Relaxed structures from a DFT study of interstitial H in a stack of monoclinic HfO2(001) between TaN(001) electrodes

They can include metastable forms and reference structures, such as a clean host or a free molecule. Learned potentials proposed many of the starting structures, and made any amorphous part.

A periodic cell (HHf60N65O120Ta65), relaxed in r2SCAN:
311
Lattice="11.465 0 0 0.1213 11.555 0 -0.4724 -0.1275 27.6599" pbc="T T T"
Ta 11.444 0.083 0.038
Ta 5.342 8.237 0.001
Ta 2.651 10.149 0.04
Ta 1.765 3.254 0.066
Ta 5.978 3.813 0.104
Ta 7.657 6.747 0.057
Ta 0.95 7.486 0.133
Ta 9.617 9.286 0.131
Ta 8.819 2.272 0.175
N 8.127 4.437 0.199
Ta 10.258 4.708 0.185
N 0.964 5.259 0.161
Ta 3.152 5.768 0.217
N 3.11 7.964 0.234
N 9.339 11.551 0.17
Ta 6.105 1.631 1.962
Ta 5.812 6.42 2.031
Ta 0.335 9.695 2.017
Ta 4.583 10.723 2.046
N -0.024 0.405 2.125
Ta 2.133 0.668 2.113
Ta 10.876 2.729 2.111
Ta 9.938 7.35 2.065
N 6.831 11.069 2.123
N 8.115 1.999 2.172
N 1.549 3.016 2.192
Ta 3.635 3.728 2.187
N 6.017 3.981 2.213
N 10.375 5.023 2.245
N 3.898 5.834 2.242
N 7.954 6.602 2.177
N 5.178 8.524 2.17
Ta 7.458 8.861 2.193
N 2.481 9.952 2.231
Ta 9.301 0.207 2.284
N 4.037 1.428 2.311
Ta 8.246 4.152 2.339
Ta 1.178 5.325 2.305
N 0.588 7.511 2.323
Ta 2.757 7.697 2.271
N 9.571 9.591 2.32
H 9.951 1.5 3.362
N 4.575 10.479 4.244
N 2.001 0.98 4.306
N 6.298 1.794 4.303
N 3.995 3.555 4.327
Ta 6.201 3.96 4.349
Ta 10.193 4.466 4.296
N 8.145 4.975 4.276
N 5.621 6.213 4.345
Ta 7.805 7.006 4.293
N 9.981 7.41 4.315
N 7.434 9.2 4.268
N 0.411 9.757 4.26
Ta 11.336 0.499 4.447
Ta 8.444 2.1 4.369
N 11.24 2.67 4.393
Ta 1.778 3.328 4.382
N 0.7 5.218 4.357
Ta 3.379 5.807 4.378
N 2.981 8.04 4.41
Ta 5.342 8.386 4.367
Ta 9.751 9.685 4.415
Ta 2.509 10.333 4.375
Ta 6.634 11.159 4.413
N 8.679 11.528 4.387
Ta 4.21 1.192 4.527
Ta 0.753 7.352 4.501
Ta 8.187 4.302 6.271
N 10.378 4.648 6.422
N 8.019 6.662 6.426
Ta 7.266 8.785 6.359
N 0.248 0.708 6.535
Ta 2.335 0.841 6.532
Ta 10.545 2.465 6.473
N 1.553 3.059 6.507
Ta 3.642 3.893 6.482
N 6.007 4.059 6.522
Ta 1.05 5.207 6.454
N 3.807 6.025 6.537
Ta 10.127 6.916 6.512
Ta 2.691 7.813 6.525
N 0.553 8.023 6.525
N 4.983 8.463 6.501
N 9.473 9.303 6.518
Ta 0.12 10.078 6.464
N 2.45 10.134 6.492
Ta 4.722 10.622 6.495
N 6.986 10.968 6.539
Ta 8.951 0.019 6.573
Ta 6.287 1.585 6.596
N 4.212 1.892 6.605
Ta 5.828 6.352 6.621
N 8.35 2.23 6.653
Ta 11.139 0.533 8.542
N 8.154 4.463 8.488
Ta 10.182 4.978 8.524
Ta 3.041 5.854 8.545
Ta 0.603 7.225 8.518
Ta 4.345 0.911 8.591
Ta 1.95 3.211 8.588
N 3.895 3.834 8.626
Ta 6.054 4.233 8.636
Ta 7.736 6.629 8.633
Ta 5.432 8.375 8.572
N 7.408 8.855 8.572
Ta 9.601 9.488 8.599
N 0.147 9.831 8.627
Ta 2.134 10.382 8.58
N 4.741 10.369 8.612
N 2.11 1.028 8.695
Ta 8.486 1.926 8.737
N 10.492 2.73 8.736
N 9.905 7.174 8.656
Ta 6.908 11.086 8.652
N 0.958 5.083 8.766
N 2.627 8.127 8.752
N 6.324 1.783 8.88
N 5.468 6.239 8.925
N 9.101 11.502 8.947
O 0.009 1.266 10.631
O 10.068 5.039 10.574
O 5.151 8.247 10.62
O 9.497 8.932 10.65
O 1.753 10.197 10.638
O 4.219 0.08 10.701
O 2.369 3.079 10.675
O 6.354 4.215 10.736
O 3.157 6.168 10.705
O 0.434 7.399 10.651
O 6.89 10.695 10.67
Hf 2.278 8.151 10.826
O 7.71 6.705 10.851
Hf 10.508 3.1 11.008
Hf 5.766 6.218 11.136
Hf 9.943 6.954 11.442
Hf 3.405 1.615 11.56
Hf 5.113 10.013 11.629
Hf 7.179 2.584 11.692
Hf 8.446 10.112 11.818
Hf 2.508 4.688 11.942
Hf 0.543 11.345 11.883
O 5.217 2.175 12.181
O 0.523 4.322 12.228
O 9.986 11.273 12.186
O 3.366 9.034 12.311
O 9.182 2.799 12.601
O 4.479 5.02 12.713
O 2.186 0.48 12.75
O 6.747 9.652 12.947
O 7.549 0.652 13.001
O 9.721 5.526 13.112
O 5.678 7.186 13.063
O 2.98 2.96 13.21
O 9.04 8.398 13.163
O 0.843 9.725 13.165
O -0.05 1.216 13.541
O 6.91 3.654 13.453
O 2.197 6.025 13.492
O 4.631 10.889 13.475
Hf 9.411 0.935 13.949
Hf 0.149 5.557 13.92
Hf 4.918 3.284 14.009
Hf 2.731 10.109 14.001
Hf 7.22 7.904 14.122
Hf 8.636 4.291 14.334
Hf 4.067 6.519 14.31
Hf 10.908 8.763 14.292
Hf 6.391 11.267 14.444
Hf 1.622 1.918 14.459
O 9.892 10.614 14.696
O 0.779 3.734 14.847
O 7.719 6.077 14.801
O 3.266 8.362 14.825
O 5.439 1.533 14.888
O 9.491 2.561 15.325
O 4.97 4.894 15.348
O 0.361 7.174 15.329
O 2.589 0.245 15.382
O 7.247 9.521 15.424
O 7.954 0.51 15.666
O 3.417 2.813 15.74
O 10.272 5.093 15.653
O 5.744 7.437 15.699
O 1.224 9.702 15.66
O 9.771 8.471 16.101
O 7.514 3.917 16.184
O 2.983 6.199 16.153
O 5.278 10.866 16.206
O 0.638 1.608 16.274
Hf 11.191 3.425 16.618
Hf 6.615 5.721 16.622
Hf 2.072 8.017 16.568
Hf 8.976 10.35 16.579
Hf 4.286 1.142 16.66
Hf 8.006 2.143 17.032
Hf 10.337 6.727 16.991
Hf 5.797 9.071 17.046
Hf 1.271 11.325 17.014
Hf 3.447 4.451 17.051
O 10.712 11.087 17.334
O 8.341 6.391 17.429
O 3.795 8.713 17.438
O 6.027 1.755 17.522
O 1.462 4.084 17.477
O 0.766 7.01 17.936
O 3.011 0.093 18.004
O 9.902 2.385 18.007
O 5.348 4.711 18.018
O 7.686 9.335 17.964
O 1.518 9.468 18.224
O 8.32 0.252 18.254
O 10.643 4.841 18.276
O 6.093 7.167 18.333
O 3.773 2.567 18.38
O 9.979 7.694 18.834
O 0.767 0.799 18.927
O 7.654 3.185 18.884
O 3.084 5.502 18.856
O 5.423 10.143 18.854
Hf 10.226 0.507 19.213
Hf 7.984 7.427 19.245
Hf 3.416 9.78 19.196
Hf 5.656 2.85 19.327
Hf 1.068 5.171 19.259
Hf 0.258 8.436 19.581
Hf 7.157 10.836 19.606
Hf 2.47 1.596 19.718
Hf 9.409 3.83 19.674
Hf 4.818 6.13 19.701
O 10.594 10.134 19.824
O 8.481 5.63 20.105
O 3.98 7.981 20.077
O 6.228 1.127 20.227
O 1.58 3.429 20.189
O 1.196 6.81 20.52
O 7.996 9.13 20.497
O 3.523 11.454 20.596
O 10.294 2.149 20.662
O 5.718 4.47 20.676
O 1.956 9.375 20.745
O 8.725 0.111 20.854
O 10.996 4.742 20.9
O 6.534 6.998 21.011
O 4.208 2.456 21.08
O 3.644 5.77 21.503
O 10.694 8.112 21.504
O 6.112 10.553 21.478
O 1.511 1.329 21.552
O 8.272 3.442 21.618
Hf 9.717 9.86 21.739
Hf 2.754 7.624 21.768
Hf 0.443 3.075 21.933
Hf 7.399 5.253 21.905
Hf 5.128 0.82 22.04
O 0.044 10.862 22.127
Hf 2.133 10.99 22.12
Hf 6.451 8.746 22.158
Hf 8.72 1.576 22.263
Hf 10.83 6.278 22.438
Hf 4.216 4.13 22.502
O 4.521 8.176 22.753
O 8.898 6.002 22.983
O 8.314 8.9 22.976
O 6.848 1.363 23.102
O 2.26 3.435 23.059
O 1.499 6.695 23.195
O 2.281 9.123 23.241
O 4 11.186 23.196
O 5.924 5.055 23.294
O 10.439 2.018 23.368
O -0.009 4.507 23.387
O 9.179 11.292 23.425
O 4.55 2.227 23.741
O 1.58 0.439 24.045
Hf -0.384 -0.058 24.072
O 6.154 9.484 24.079
O 10.816 7.084 24.315
O 3.594 5.072 24.381
Hf 4.1 9.388 24.404
O -0.313 9.63 24.476
Hf 1.594 5.03 24.566
Hf 7.972 10.105 24.644
Hf 2.739 1.878 24.721
Hf 1.058 8.274 24.708
Hf 6.132 1.842 25.245
Hf 5.323 5.795 25.329
Hf 10.183 2.738 25.514
O 1.239 3.139 25.52
Hf 9.23 6.699 25.46
O 8.247 2.237 25.632
O 7.238 6.403 25.572
O 4.604 7.783 25.559
O 6.816 11.402 25.646
O 5.767 3.8 25.72
O 9.851 4.731 25.715
O 8.909 8.798 25.712
O 2.418 9.529 25.666
O 10.654 0.681 25.812
O 1.48 6.576 25.904
N -0.046 9.413 27.391
N 6.076 1.658 27.464
N 5.033 5.873 27.508
N 4.309 10.405 27.492
N 1.537 0.818 27.605
Ta 3.769 1.202 27.559
N 10.546 2.556 27.582
N 3.395 3.454 27.65
N 9.493 6.855 27.559
N 6.914 8.871 27.649
Ta 6.235 11.088 27.649

A periodic cell (HHf60N65O120Ta65), relaxed in r2SCAN:
311
Lattice="11.465 0 0 0.1213 11.555 0 -0.4724 -0.1275 27.6599" pbc="T T T"
Ta 5.322 8.222 -0.001
N 7.38 9.003 -0.001
Ta 2.598 10.171 0.036
Ta 11.413 0.104 0.051
Ta 1.764 3.25 0.076
Ta 5.971 3.807 0.098
N 0.962 5.24 0.15
Ta 7.642 6.758 0.053
Ta 0.968 7.446 0.136
Ta 9.685 9.316 0.122
Ta 8.821 2.272 0.158
N 8.117 4.428 0.202
Ta 10.244 4.688 0.182
Ta 3.159 5.751 0.212
N 3.106 7.949 0.231
N 9.333 11.546 0.166
Ta 6.127 1.646 1.963
Ta 5.807 6.413 2.029
Ta 0.315 9.707 2.017
N -0.016 0.434 2.13
Ta 2.147 0.667 2.127
Ta 10.825 2.665 2.146
Ta 9.931 7.341 2.058
Ta 4.6 10.724 2.103
N 6.849 11.062 2.096
N 8.164 1.998 2.179
N 1.526 3.022 2.18
Ta 3.641 3.716 2.183
N 6.014 3.966 2.213
N 10.37 5.002 2.242
N 3.893 5.822 2.24
N 7.95 6.585 2.175
N 5.176 8.516 2.168
Ta 7.454 8.833 2.183
N 2.484 9.95 2.196
Ta 9.309 0.21 2.313
N 4.051 1.438 2.287
Ta 8.239 4.161 2.347
Ta 1.163 5.311 2.295
N 0.578 7.53 2.32
Ta 2.755 7.683 2.267
N 9.55 9.586 2.311
N 7.417 9.191 4.249
N 1.996 0.983 4.303
N 6.316 1.791 4.308
Ta 8.464 2.118 4.337
N 11.228 2.673 4.343
N 3.983 3.542 4.327
Ta 10.181 4.467 4.306
N 8.137 4.97 4.287
N 5.607 6.19 4.342
Ta 7.806 6.997 4.301
N 9.97 7.412 4.312
N 0.411 9.787 4.256
Ta 2.509 10.325 4.35
N 4.578 10.434 4.289
Ta 6.627 11.172 4.28
Ta 11.309 0.54 4.358
Ta 1.766 3.342 4.35
Ta 6.198 3.955 4.356
N 0.69 5.228 4.352
Ta 3.369 5.803 4.376
N 2.965 8.035 4.402
Ta 5.343 8.359 4.366
Ta 9.735 9.694 4.415
N 8.659 11.523 4.368
Ta 4.211 1.194 4.505
Ta 0.741 7.357 4.494
H 9.845 1.242 5.422
Ta 8.185 4.282 6.282
Ta 7.257 8.783 6.344
N 10.364 4.655 6.43
Ta 1.036 5.223 6.45
N 8.011 6.649 6.43
Ta 0.064 10.094 6.45
N 6.867 10.952 6.429
N 0.269 0.659 6.482
Ta 2.327 0.825 6.521
Ta 10.623 2.473 6.516
N 1.481 3.065 6.495
Ta 3.603 3.889 6.482
N 5.992 4.054 6.527
N 3.792 6.023 6.536
Ta 10.119 6.927 6.509
Ta 2.684 7.826 6.516
N 0.547 8.038 6.515
N 4.978 8.462 6.492
N 9.445 9.295 6.517
N 2.429 10.133 6.479
Ta 4.713 10.642 6.489
Ta 6.253 1.581 6.603
N 4.182 1.894 6.589
Ta 5.818 6.343 6.617
Ta 8.818 -0.012 6.679
N 8.319 2.229 6.685
Ta 11.158 0.567 8.536
N 8.144 4.479 8.491
Ta 10.182 4.994 8.532
Ta 3.026 5.861 8.541
Ta 0.595 7.245 8.514
Ta 4.325 0.909 8.58
Ta 1.927 3.208 8.591
N 3.873 3.841 8.617
Ta 6.043 4.228 8.639
Ta 7.722 6.642 8.625
N 9.896 7.187 8.648
Ta 5.417 8.367 8.561
N 7.393 8.858 8.57
Ta 9.578 9.508 8.604
N 0.136 9.851 8.607
Ta 2.137 10.38 8.566
N 4.738 10.374 8.584
Ta 6.951 11.067 8.636
N 2.081 1.033 8.682
N 2.628 8.133 8.747
Ta 8.47 1.922 8.762
N 10.471 2.753 8.758
N 0.947 5.096 8.766
N 6.314 1.782 8.882
N 5.461 6.235 8.923
N 9.032 -0.012 9.047
O 0.028 1.306 10.644
O 10.062 5.059 10.578
O 0.428 7.415 10.646
O 5.142 8.255 10.612
O 9.491 8.939 10.648
O 1.747 10.202 10.625
O 4.205 0.076 10.688
O 2.378 3.088 10.672
O 6.343 4.221 10.737
O 3.148 6.174 10.701
O 6.884 10.715 10.666
Hf 2.274 8.161 10.822
O 7.702 6.715 10.852
Hf 10.516 3.125 11.029
Hf 5.763 6.227 11.136
Hf 9.941 6.972 11.448
Hf 3.409 1.618 11.555
Hf 5.115 10.019 11.623
Hf 7.177 2.594 11.704
Hf 8.446 10.138 11.801
Hf 2.511 4.694 11.942
Hf 0.543 11.357 11.869
O 5.217 2.175 12.184
O 0.522 4.324 12.226
O 9.992 11.285 12.19
O 3.362 9.045 12.305
O 9.182 2.815 12.611
O 2.187 0.486 12.745
O 4.478 5.027 12.713
O 6.755 9.664 12.938
O 7.553 0.666 13
O 9.724 5.536 13.116
O 5.676 7.199 13.059
O 2.98 2.966 13.208
O 9.045 8.407 13.16
O 0.842 9.739 13.161
O -0.049 1.228 13.541
O 6.906 3.666 13.457
O 2.197 6.029 13.492
O 4.634 10.893 13.469
Hf 0.15 5.567 13.923
Hf 9.416 0.941 13.951
Hf 4.914 3.289 14.013
Hf 2.729 10.117 13.995
Hf 7.224 7.913 14.114
Hf 8.637 4.298 14.337
Hf 4.067 6.527 14.31
Hf 10.91 8.774 14.289
Hf 6.393 11.273 14.44
Hf 1.622 1.923 14.456
O 9.895 10.622 14.698
O 0.779 3.74 14.845
O 7.719 6.086 14.798
O 3.263 8.368 14.821
O 5.44 1.538 14.887
O 9.492 2.567 15.328
O 4.969 4.9 15.348
O 0.361 7.181 15.327
O 2.591 0.25 15.379
O 7.248 9.526 15.418
O 7.954 0.515 15.665
O 3.419 2.819 15.739
O 10.273 5.099 15.654
O 5.743 7.444 15.695
O 1.222 9.708 15.658
O 9.773 8.478 16.101
O 7.515 3.924 16.185
O 2.983 6.205 16.153
O 5.279 10.87 16.202
O 0.639 1.612 16.274
Hf 11.191 3.429 16.617
Hf 6.614 5.727 16.619
Hf 2.071 8.023 16.566
Hf 8.977 10.355 16.578
Hf 4.286 1.145 16.658
Hf 8.007 2.148 17.031
Hf 10.337 6.733 16.989
Hf 5.797 9.075 17.042
Hf 1.271 11.329 17.012
Hf 3.447 4.456 17.051
O 10.712 11.091 17.334
O 8.341 6.396 17.425
O 3.796 8.717 17.435
O 6.027 1.758 17.52
O 1.463 4.087 17.476
O 0.767 7.013 17.935
O 3.012 0.095 18.002
O 9.904 2.387 18.008
O 5.348 4.714 18.017
O 7.685 9.338 17.962
O 1.519 9.471 18.223
O 8.321 0.254 18.255
O 10.643 4.842 18.275
O 6.092 7.169 18.33
O 3.773 2.569 18.378
O 9.979 7.695 18.835
O 0.767 0.8 18.926
O 7.654 3.185 18.884
O 3.084 5.503 18.857
O 5.423 10.145 18.852
Hf 10.226 0.508 19.213
Hf 7.984 7.427 19.242
Hf 3.416 9.779 19.195
Hf 5.656 2.85 19.326
Hf 1.068 5.17 19.259
Hf 0.259 8.436 19.58
Hf 7.158 10.836 19.604
Hf 2.471 1.596 19.717
Hf 9.41 3.829 19.672
Hf 4.819 6.129 19.7
O 10.593 10.134 19.823
O 8.478 5.628 20.1
O 3.978 7.98 20.075
O 6.227 1.127 20.226
O 1.579 3.429 20.189
O 1.195 6.808 20.52
O 7.996 9.129 20.495
O 3.523 11.453 20.594
O 10.295 2.149 20.663
O 5.716 4.468 20.675
O 1.956 9.372 20.746
O 8.725 0.11 20.856
O 10.994 4.742 20.899
O 6.534 6.997 21.008
O 4.207 2.454 21.079
O 1.511 1.326 21.55
O 3.644 5.768 21.503
O 10.695 8.112 21.504
O 6.112 10.551 21.476
O 8.271 3.439 21.618
Hf 9.716 9.857 21.738
Hf 2.752 7.621 21.768
Hf 0.44 3.072 21.931
Hf 7.401 5.251 21.903
Hf 5.128 0.817 22.038
O 0.044 10.859 22.125
Hf 2.133 10.987 22.119
Hf 6.451 8.743 22.154
Hf 8.721 1.575 22.266
Hf 10.833 6.277 22.44
Hf 4.218 4.127 22.5
O 4.521 8.174 22.747
O 8.901 6.001 22.975
O 8.313 8.896 22.975
O 6.848 1.354 23.105
O 2.262 3.426 23.06
O 1.502 6.693 23.199
O 2.281 9.119 23.246
O 4.001 11.182 23.193
O 5.926 5.052 23.293
O 10.44 2.013 23.369
O -0.005 4.504 23.381
O 9.18 11.286 23.429
O 4.552 2.221 23.74
O 1.581 0.434 24.042
Hf -0.383 -0.063 24.07
O 6.153 9.477 24.076
O 10.819 7.079 24.322
O 3.597 5.064 24.379
Hf 4.101 9.384 24.398
O -0.304 9.625 24.475
Hf 1.597 5.018 24.562
Hf 7.972 10.098 24.643
Hf 2.739 1.873 24.717
Hf 1.062 8.267 24.716
Hf 6.134 1.83 25.245
Hf 5.326 5.79 25.327
Hf 10.188 2.727 25.528
O 1.238 3.126 25.519
Hf 9.234 6.691 25.473
O 8.245 2.218 25.623
O 7.239 6.404 25.572
O 4.598 7.776 25.552
O 5.77 3.79 25.718
O 9.852 4.721 25.711
O 8.919 8.804 25.716
O 2.424 9.533 25.676
O 6.806 11.384 25.653
O 10.668 0.673 25.813
O 1.49 6.56 25.902
N -0.03 9.391 27.382
N 6.088 1.649 27.468
N 5.029 5.857 27.505
N 1.553 0.784 27.617
Ta 3.783 1.191 27.568
N 10.562 2.528 27.6
N 3.392 3.439 27.636
N 9.486 6.843 27.563
N 4.289 10.408 27.554
Ta 6.234 11.071 27.652

A periodic cell (HHf60N65O120Ta65), relaxed in r2SCAN:
311
Lattice="11.465 0 0 0.1213 11.555 0 -0.4724 -0.1275 27.6599" pbc="T T T"
N 8.969 0.071 0.019
Ta 11.181 0.225 0.043
N 9.953 7.073 0.006
Ta 6.793 11.261 0.011
Ta 8.778 2.373 0.057
Ta 1.885 2.941 0.061
Ta 5.898 3.875 0.093
Ta 7.524 6.743 0.11
Ta 0.869 7.484 0.059
N 3.023 8.128 0.145
N 7.319 8.942 0.084
Ta 9.68 9.522 0.109
N 8.159 4.485 0.191
Ta 10.351 4.794 0.184
Ta 3.139 5.968 0.16
N 1.106 5.192 0.272
Ta 2.189 0.859 2.028
Ta 6.192 1.716 1.955
Ta 10.684 2.705 2.049
Ta 4.669 10.847 1.95
Ta 3.805 3.393 2.074
Ta 5.526 6.322 2.059
Ta 0.157 9.78 2.141
N 11.363 0.526 2.163
N 8.442 2.049 2.192
N 1.571 3 2.179
N 6.001 4.03 2.223
N 7.848 6.719 2.171
Ta 10.197 7.147 2.153
N 0.873 7.802 2.202
Ta 3.05 7.802 2.217
N 5.057 8.632 2.184
N 9.388 9.264 2.15
N 2.495 10.172 2.172
N 6.934 11.129 2.191
Ta 9.263 11.481 2.182
Ta 8.227 4.23 2.346
N 10.397 4.959 2.291
N 3.38 5.536 2.289
Ta 7.177 8.827 2.253
Ta 1.077 5.607 2.372
N 4.199 1.323 2.627
N 4.721 10.575 4.224
N 1.97 0.786 4.289
N 6.355 1.841 4.324
N 10.872 2.528 4.304
N 1.081 4.772 4.282
N 8.126 5.01 4.278
N 5.53 6.201 4.346
Ta 7.694 7.001 4.276
N 9.917 7.415 4.273
N 7.462 9.239 4.3
Ta 9.669 9.576 4.25
N 0.485 9.84 4.308
N 8.811 0.112 4.397
Ta 11.065 0.412 4.411
Ta 8.534 2.252 4.375
Ta 1.835 2.886 4.351
N 3.848 3.566 4.354
Ta 6.203 3.969 4.372
Ta 10.207 4.523 4.352
Ta 0.748 7.711 4.432
N 3.051 8.064 4.422
Ta 5.308 8.396 4.383
Ta 2.632 10.351 4.405
Ta 3.119 5.814 4.474
Ta 6.743 11.243 4.521
Ta 4.263 1.223 4.654
H 0.065 6.262 5.387
Ta 8.18 4.343 6.289
Ta 1.104 5.153 6.432
N 8.035 6.644 6.428
Ta 10.153 6.898 6.417
Ta 7.31 8.752 6.366
N 0.273 0.669 6.464
Ta 2.356 0.871 6.549
N 1.515 3.011 6.485
N 6.01 4.04 6.543
N 10.367 4.614 6.455
N 0.555 8.078 6.542
N 5.017 8.462 6.53
N 9.493 9.288 6.463
Ta 0.08 10.107 6.486
N 2.467 10.15 6.512
Ta 4.762 10.618 6.548
Ta 8.999 0.02 6.593
Ta 6.352 1.596 6.638
N 8.414 2.24 6.624
Ta 10.596 2.436 6.571
Ta 3.635 3.87 6.571
N 3.776 6.015 6.559
Ta 5.804 6.324 6.624
Ta 2.676 7.839 6.55
N 7.035 10.949 6.586
N 4.276 1.908 6.75
N 8.193 4.445 8.495
Ta 10.282 4.967 8.521
Ta 0.599 7.225 8.491
Ta 11.212 0.528 8.558
Ta 4.372 0.883 8.647
Ta 1.959 3.177 8.608
Ta 3.029 5.886 8.573
Ta 7.725 6.588 8.625
N 9.911 7.126 8.567
Ta 5.46 8.355 8.604
N 7.429 8.835 8.573
Ta 9.591 9.496 8.591
N 0.14 9.826 8.637
Ta 2.15 10.361 8.604
N 2.104 0.999 8.705
Ta 8.506 1.952 8.739
N 3.888 3.896 8.693
Ta 6.062 4.243 8.663
N 4.769 10.34 8.664
Ta 6.932 11.062 8.677
N 10.551 2.73 8.779
N 0.986 5.08 8.769
N 2.622 8.143 8.781
N 9.003 -0.036 8.947
N 6.344 1.746 8.922
N 5.461 6.239 8.931
O 10.092 5.023 10.56
O 0.402 7.388 10.624
O 5.202 8.225 10.642
O 9.497 8.892 10.635
O 1.749 10.189 10.646
O 4.209 0.04 10.739
O 0.033 1.251 10.652
O 2.373 3.067 10.686
O 6.367 4.199 10.749
O 3.141 6.18 10.729
O 6.904 10.685 10.685
Hf 2.238 8.141 10.848
O 7.728 6.676 10.864
Hf 10.53 3.081 11.019
Hf 5.785 6.203 11.154
Hf 9.943 6.927 11.457
Hf 3.415 1.603 11.568
Hf 5.12 9.983 11.647
Hf 7.19 2.558 11.691
Hf 8.463 10.077 11.812
Hf 2.517 4.675 11.948
Hf 0.544 11.332 11.903
O 5.223 2.159 12.187
O 0.531 4.312 12.233
O 9.987 11.253 12.187
O 3.368 9.011 12.31
O 9.187 2.779 12.606
O 4.487 5.009 12.714
O 2.192 0.464 12.766
O 7.547 0.65 13.007
O 6.766 9.64 12.954
O 9.726 5.503 13.111
O 5.684 7.176 13.072
O 2.984 2.949 13.216
O 9.048 8.373 13.162
O 0.85 9.693 13.161
O 6.913 3.637 13.453
O 2.202 6.002 13.508
O 4.637 10.851 13.495
O -0.05 1.197 13.55
Hf 0.154 5.54 13.927
Hf 9.407 0.922 13.952
Hf 4.924 3.27 14.01
Hf 2.733 10.092 14.006
Hf 7.225 7.892 14.131
Hf 8.635 4.274 14.335
Hf 4.068 6.506 14.317
Hf 10.911 8.747 14.297
Hf 6.396 11.255 14.449
Hf 1.627 1.901 14.463
O 9.888 10.595 14.694
O 0.773 3.715 14.845
O 7.717 6.061 14.798
O 3.261 8.346 14.83
O 5.432 1.516 14.888
O 9.486 2.546 15.326
O 0.36 7.158 15.335
O 2.589 0.226 15.39
O 4.966 4.88 15.351
O 7.244 9.507 15.431
O 7.954 0.495 15.665
O 3.409 2.799 15.74
O 10.27 5.08 15.653
O 5.74 7.425 15.7
O 1.215 9.687 15.66
O 9.768 8.458 16.1
O 7.51 3.907 16.185
O 2.983 6.19 16.161
O 5.281 10.858 16.216
O 0.637 1.595 16.277
Hf 11.186 3.411 16.616
Hf 6.608 5.709 16.621
Hf 2.066 8.004 16.575
Hf 8.971 10.334 16.579
Hf 4.277 1.128 16.661
Hf 7.997 2.13 17.03
Hf 10.331 6.714 16.994
Hf 5.787 9.059 17.05
Hf 1.265 11.311 17.017
Hf 3.439 4.437 17.053
O 10.704 11.075 17.331
O 8.33 6.395 17.416
O 3.785 8.708 17.44
O 6.016 1.749 17.515
O 1.453 4.078 17.474
O 0.76 7.001 17.945
O 3.005 0.082 18.011
O 9.894 2.376 18.004
O 5.339 4.702 18.02
O 7.678 9.324 17.969
O 1.508 9.459 18.226
O 8.309 0.239 18.251
O 10.634 4.832 18.27
O 6.077 7.16 18.328
O 3.76 2.556 18.374
O 9.967 7.689 18.833
O 0.757 0.786 18.924
O 7.642 3.165 18.879
O 3.072 5.491 18.859
O 5.413 10.125 18.863
Hf 10.215 0.497 19.207
Hf 7.969 7.428 19.236
Hf 3.401 9.773 19.203
Hf 5.641 2.843 19.317
Hf 1.057 5.161 19.26
Hf 0.243 8.429 19.588
Hf 7.144 10.83 19.607
Hf 2.46 1.582 19.721
Hf 9.397 3.818 19.66
Hf 4.801 6.13 19.702
O 10.588 10.134 19.829
O 8.451 5.613 20.059
O 3.953 7.974 20.077
O 6.202 1.114 20.212
O 1.566 3.415 20.181
O 1.165 6.794 20.54
O 7.982 9.125 20.504
O 3.506 11.438 20.607
O 10.287 2.136 20.654
O 5.693 4.46 20.677
O 1.932 9.366 20.75
O 8.711 0.108 20.849
O 10.98 4.727 20.89
O 6.521 7 20.997
O 4.188 2.446 21.063
O 1.486 1.315 21.548
O 3.632 5.776 21.501
O 10.673 8.118 21.498
O 6.101 10.552 21.489
O 8.271 3.439 21.595
Hf 9.689 9.859 21.74
Hf 2.735 7.628 21.784
Hf 0.419 3.063 21.925
Hf 7.406 5.255 21.872
Hf 5.113 0.822 22.031
Hf 2.102 10.975 22.133
Hf 6.44 8.741 22.163
O 0.015 10.83 22.169
Hf 8.73 1.582 22.253
Hf 10.835 6.28 22.418
Hf 4.231 4.136 22.478
O 4.505 8.184 22.748
O 8.904 6.009 22.897
O 2.26 3.43 23.039
O 8.297 8.917 22.999
O 6.848 1.388 23.068
O 1.49 6.681 23.21
O 3.968 11.227 23.215
O 5.941 5.078 23.281
O 2.261 9.123 23.252
O 10.443 2.029 23.35
O -0.022 4.497 23.388
O 9.161 11.3 23.426
O 4.565 2.258 23.711
O 1.536 0.443 24.043
Hf 11.052 -0.077 24.109
O 6.13 9.482 24.078
O 3.613 5.078 24.338
O 10.78 7.109 24.281
Hf 4.066 9.413 24.402
Hf 1.617 5.01 24.526
O -0.314 9.65 24.614
Hf 7.915 10.158 24.643
Hf 2.713 1.889 24.652
Hf 1.015 8.232 24.773
Hf 6.175 1.92 25.179
Hf 5.346 5.818 25.275
O 8.243 2.35 25.543
Hf 10.226 2.828 25.482
O 1.209 3.132 25.499
O 6.595 -0.078 25.568
O 7.261 6.451 25.637
Hf 9.276 6.794 25.561
O 4.588 7.803 25.55
O 2.399 9.585 25.64
O 5.764 3.857 25.71
O 9.886 4.816 25.73
O 10.539 0.747 25.792
O 8.847 8.884 25.778
O 1.535 6.492 25.929
Ta 3.72 1.252 27.446
N 6.043 1.718 27.42
N 4.368 10.454 27.38
N 1.448 0.634 27.487
N 3.366 3.555 27.52
N 4.941 5.891 27.462
N 10.539 2.598 27.56
Ta 4.784 8.125 27.636
N -0.023 9.66 27.641
Ta 2.28 10.143 27.642
